Relaxed surfaces of CaRh2B2 (Fddd)

Miller indices refer to the conventional cell with roughly a = 5.8 Å, b = 9.2 Å, c = 10.6 Å. A slab's termination, or an adsorbate's site, needn't be the most stable one. Unless it was free, the lattice is the bulk crystal's, which may come from another functional.

A (001) slab with O added as an adsorbate (24 B, 12 Ca, 1 O and 24 Rh atoms), relaxed in RPBE with the first 30 atoms held:
61
Lattice="-7.857 5.0399 0 -0.9208 -10.0798 0 0 0 25.5472" pbc="T T F"
Rh -2.655 -6.3 6.46
Rh -4.967 -1.26 6.46
Rh -7.279 3.78 6.46
Ca -1.499 -8.82 7.503
Ca -3.811 -3.78 7.503
Ca -6.123 1.26 7.503
B -3.937 -7.071 7.708
B -6.918 -5.528 7.708
B -1.373 -5.528 7.708
B -6.249 -2.031 7.708
B -0.704 -2.031 7.708
B -3.685 -0.488 7.708
Rh -6.583 -3.78 8.788
Rh -1.038 -3.78 8.788
Rh -3.35 1.26 8.788
Rh -5.427 -6.3 8.918
Rh -7.739 -1.26 8.918
Rh -2.194 -1.26 8.918
B -5.147 -4.606 10.128
B -8.02 -2.954 10.128
B -2.475 -2.954 10.128
B -7.459 0.434 10.128
B -1.914 0.434 10.128
B -4.787 2.086 10.128
Ca -2.655 -6.3 10.289
Ca -4.967 -1.26 10.289
Ca -7.279 3.78 10.289
Rh -1.499 -8.82 11.498
Rh -3.811 -3.78 11.498
Rh -6.123 1.26 11.498
Rh -3.352 1.267 11.542
Rh -6.583 -3.786 11.569
Rh -1.043 -3.794 11.561
Ca -5.381 -6.316 12.826
Ca -7.785 -1.267 12.826
Ca -2.212 -1.246 12.777
B -2.945 -7.96 12.913
B -7.949 -4.645 12.899
B -2.402 -4.634 12.919
B -5.241 -2.927 12.906
B -4.654 0.456 12.944
B -7.543 2.064 12.923
Rh -4.971 -1.256 14.139
Rh -7.276 3.743 14.129
Rh -1.597 -8.935 14.224
Rh -2.637 -6.329 14.192
Rh -3.826 -3.784 14.255
Rh -6.081 1.255 14.259
B -4.143 -5.533 15.345
B -6.545 -0.498 15.294
B -0.966 -0.547 15.334
B -3.523 -2.054 15.373
B -5.797 2.98 15.358
Ca -6.673 -3.689 15.484
Ca -1.052 -3.704 15.485
B -1.713 -7.629 15.873
Ca -3.303 1.338 15.9
Rh -8.019 -1.208 16.333
Rh -5.519 -6.155 16.567
Rh -2.224 -1.315 16.617
O -2.14 -7.677 17.105

A (001) slab with O added as an adsorbate (24 B, 12 Ca, 1 O and 24 Rh atoms), relaxed in RPBE with the first 30 atoms held:
61
Lattice="-7.857 5.0399 0 -0.9208 -10.0798 0 0 0 25.5472" pbc="T T F"
Rh -2.655 -6.3 6.46
Rh -4.967 -1.26 6.46
Rh -7.279 3.78 6.46
Ca -1.499 -8.82 7.503
Ca -3.811 -3.78 7.503
Ca -6.123 1.26 7.503
B -3.937 -7.071 7.708
B -6.918 -5.528 7.708
B -1.373 -5.528 7.708
B -6.249 -2.031 7.708
B -0.704 -2.031 7.708
B -3.685 -0.488 7.708
Rh -6.583 -3.78 8.788
Rh -1.038 -3.78 8.788
Rh -3.35 1.26 8.788
Rh -5.427 -6.3 8.918
Rh -7.739 -1.26 8.918
Rh -2.194 -1.26 8.918
B -5.147 -4.606 10.128
B -8.02 -2.954 10.128
B -2.475 -2.954 10.128
B -7.459 0.434 10.128
B -1.914 0.434 10.128
B -4.787 2.086 10.128
Ca -2.655 -6.3 10.289
Ca -4.967 -1.26 10.289
Ca -7.279 3.78 10.289
Rh -1.499 -8.82 11.498
Rh -3.811 -3.78 11.498
Rh -6.123 1.26 11.498
Rh -3.348 1.231 11.543
Rh -6.591 -3.77 11.56
Rh -1.037 -3.76 11.566
Ca -5.401 -6.312 12.702
Ca -7.822 -1.254 12.842
Ca -2.168 -1.27 12.821
B -2.901 -7.998 12.877
B -7.904 -4.6 12.94
B -2.418 -4.6 12.918
B -5.247 -2.935 12.913
B -4.7 0.42 12.904
B -7.54 2.132 12.928
Rh -2.703 -6.33 14.076
Rh -4.995 -1.246 14.121
Rh -6.125 1.236 14.248
Rh -7.173 3.79 14.196
Rh -1.505 -8.854 14.273
Rh -3.86 -3.735 14.25
B -3.514 -2.062 15.339
B -0.873 -0.496 15.342
B -5.648 2.883 15.341
Ca -1.06 -3.757 15.424
B -6.482 -0.489 15.356
Rh -5.087 -5.924 15.585
Ca -6.671 -3.524 15.617
Ca -3.376 1.147 15.598
B -1.474 -7.165 15.685
B -3.23 -6.383 16.135
Rh -2.169 -1.318 16.55
Rh -7.808 -1.11 16.614
O -2.416 -7.117 16.953

A (001) slab (24 B, 12 Ca and 24 Rh atoms), relaxed in RPBE with the first 30 atoms held:
60
Lattice="-7.857 5.0399 0 -0.9208 -10.0798 0 0 0 25.5472" pbc="T T F"
Rh -2.655 -6.3 6.46
Rh -4.967 -1.26 6.46
Rh -7.279 3.78 6.46
Ca -1.499 -8.82 7.503
Ca -3.811 -3.78 7.503
Ca -6.123 1.26 7.503
B -3.937 -7.071 7.708
B -6.918 -5.528 7.708
B -1.373 -5.528 7.708
B -6.249 -2.031 7.708
B -0.704 -2.031 7.708
B -3.685 -0.488 7.708
Rh -6.583 -3.78 8.788
Rh -1.038 -3.78 8.788
Rh -3.35 1.26 8.788
Rh -5.427 -6.3 8.918
Rh -7.739 -1.26 8.918
Rh -2.194 -1.26 8.918
B -5.147 -4.606 10.128
B -8.02 -2.954 10.128
B -2.475 -2.954 10.128
B -7.459 0.434 10.128
B -1.914 0.434 10.128
B -4.787 2.086 10.128
Ca -2.655 -6.3 10.289
Ca -4.967 -1.26 10.289
Ca -7.279 3.78 10.289
Rh -1.499 -8.82 11.498
Rh -3.811 -3.78 11.498
Rh -6.123 1.26 11.498
Rh -6.583 -3.78 11.549
Rh -1.039 -3.781 11.549
Rh -3.351 1.26 11.549
Ca -5.427 -6.3 12.761
Ca -7.739 -1.26 12.76
Ca -2.195 -1.261 12.761
B -2.935 -7.993 12.919
B -7.921 -4.609 12.918
B -2.376 -4.609 12.918
B -5.246 -2.953 12.919
B -4.687 0.432 12.918
B -7.56 2.086 12.919
Rh -2.654 -6.301 14.132
Rh -4.967 -1.261 14.132
Rh -7.28 3.779 14.131
Rh -1.5 -8.821 14.259
Rh -3.811 -3.781 14.26
Rh -6.123 1.259 14.259
B -1.166 -7.073 15.343
B -4.143 -5.529 15.343
B -3.477 -2.033 15.342
B -6.456 -0.488 15.34
B -0.911 -0.489 15.342
B -5.79 3.007 15.341
Ca -6.583 -3.783 15.542
Ca -1.038 -3.782 15.546
Ca -3.35 1.259 15.544
Rh -5.428 -6.303 16.588
Rh -7.736 -1.264 16.587
Rh -2.194 -1.262 16.588
